Relaxed crystal structures

ZnP2 (P21/c), relaxed in HSE06:
{"group": "P2_1/c", "cell": {"a": 8.858, "b": 7.313, "c": 7.578, "beta": 102.35}, "sites": [["Zn", "4e", 0.0813, 0.2465, 0.3941], ["Zn", "4e", 0.3929, 0.5961, 0.2248], ["P", "4e", 0.0786, 0.7438, 0.8956], ["P", "4e", 0.2348, 0.5205, 0.4418], ["P", "4e", 0.2422, 0.5171, 0.9268], ["P", "4e", 0.3735, 0.5732, 0.716]]}

CuZn3InS5 (P1), relaxed in HSE06:
{"group": "P1", "cell": {"a": 6.349, "b": 6.704, "c": 10.247, "alpha": 109.09, "beta": 90.01, "gamma": 89.99}, "sites": [["Cu", "1a", 0, 0, 0], ["Cu", "1a", 0.4992, 0.8716, 0.3974], ["Zn", "1a", 0.0042, 0.2024, 0.4014], ["Zn", "1a", 0.4976, 0.2651, 0.2062], ["Zn", "1a", 0.497, 0.4625, 0.5897], ["Zn", "1a", 0.4992, 0.6684, 0.0015], ["Zn", "1a", 0.9907, 0.401, 0.795], ["Zn", "1a", 0.9977, 0.7985, 0.5975], ["In", "1a", 0.4993, 0.0611, 0.7996], ["In", "1a", 0.9981, 0.5979, 0.1997], ["S", "1a", 0.367, 0.998, 0.0083], ["S", "1a", 0.3676, 0.4107, 0.7972], ["S", "1a", 0.3688, 0.7914, 0.5899], ["S", "1a", 0.3705, 0.1978, 0.3998], ["S", "1a", 0.388, 0.5984, 0.1993], ["S", "1a", 0.8667, 0.8775, 0.4059], ["S", "1a", 0.8687, 0.2514, 0.1997], ["S", "1a", 0.869, 0.6683, 0.991], ["S", "1a", 0.869, 0.4689, 0.598], ["S", "1a", 0.8887, 0.0666, 0.7997]]}

ZnSiAsP (I212121), relaxed in HSE06:
{"group": "I2_12_12_1", "cell": {"a": 5.493, "b": 5.534, "c": 10.703}, "sites": [["Zn", "4c", 0, 0.25, 0.1179], ["Si", "4c", 0, 0.25, 0.6212], ["As", "4a", 0.2627, 0, 0.25], ["P", "4b", 0.25, 0.5227, 0]]}

ZnSiAsP (Cc), relaxed in HSE06:
{"group": "Cc", "cell": {"a": 7.802, "b": 7.803, "c": 6.645, "beta": 126.5}, "sites": [["Zn", "4a", 0.996, 0.8837, 0], ["Si", "4a", 0.5096, 0.8696, -0.0001], ["P", "4a", 0.8699, 0.8642, 0.2496], ["As", "4a", 0.8879, 0.3819, 0.2502]]}

Zn3MoN4 (Pmn21), relaxed in HSE06:
{"group": "Pmn2_1", "cell": {"a": 6.519, "b": 5.642, "c": 5.303}, "sites": [["Zn", "2a", 0, 0.1655, 0], ["Zn", "4b", 0.2483, 0.332, 0.4987], ["Mo", "2a", 0, 0.8297, 0.4991], ["N", "2a", 0, 0.1392, 0.6138], ["N", "2a", 0, 0.8281, 0.1529], ["N", "4b", 0.2343, 0.675, 0.6134]]}

ZnGeN2 (Pna21), relaxed in HSE06:
{"group": "Pna2_1", "cell": {"a": 5.451, "b": 6.436, "c": 5.183}, "sites": [["Zn", "4a", 0.0841, 0.6246, 0], ["Ge", "4a", 0.0763, 0.1255, 0.0016], ["N", "4a", 0.0652, 0.1092, 0.3598], ["N", "4a", 0.0987, 0.6413, 0.395]]}

AgZnGaTe3 (Cm), relaxed in HSE06:
{"group": "Cm", "cell": {"a": 14.606, "b": 4.365, "c": 6.325, "beta": 115.61}, "sites": [["Ag", "2a", 0, 0, 0], ["Zn", "2a", 0.3327, 0, 0.3292], ["Ga", "2a", 0.6647, 0, 0.6772], ["Te", "2a", 0.1719, 0, 0.433], ["Te", "2a", 0.4981, 0, 0.7268], ["Te", "2a", 0.8263, 0, 0.0821]]}

AgZnGaTe3 (C2221), relaxed in HSE06:
{"group": "C222_1", "cell": {"a": 6.349, "b": 18.286, "c": 6.241}, "sites": [["Ag", "4b", 0, 0.0867, 0.25], ["Ga", "4b", 0, 0.4172, 0.25], ["Zn", "4b", 0, 0.7469, 0.25], ["Te", "4a", 0.2638, 0, 0], ["Te", "8c", 0.2576, 0.169, 0.5165]]}

CuZn3InS5 (C2221), relaxed in HSE06:
{"group": "C222_1", "cell": {"a": 5.472, "b": 27.501, "c": 5.471}, "sites": [["Cu", "4b", 0, 0.0519, 0.25], ["In", "4b", 0, 0.4483, 0.25], ["Zn", "4b", 0, 0.8476, 0.25], ["Zn", "4b", 0, 0.6523, 0.25], ["Zn", "4b", 0, 0.2501, 0.25], ["S", "4a", 0.228, 0, 0], ["S", "8c", 0.2393, 0.1034, 0.4895], ["S", "8c", 0.2499, 0.2012, 0.0003]]}
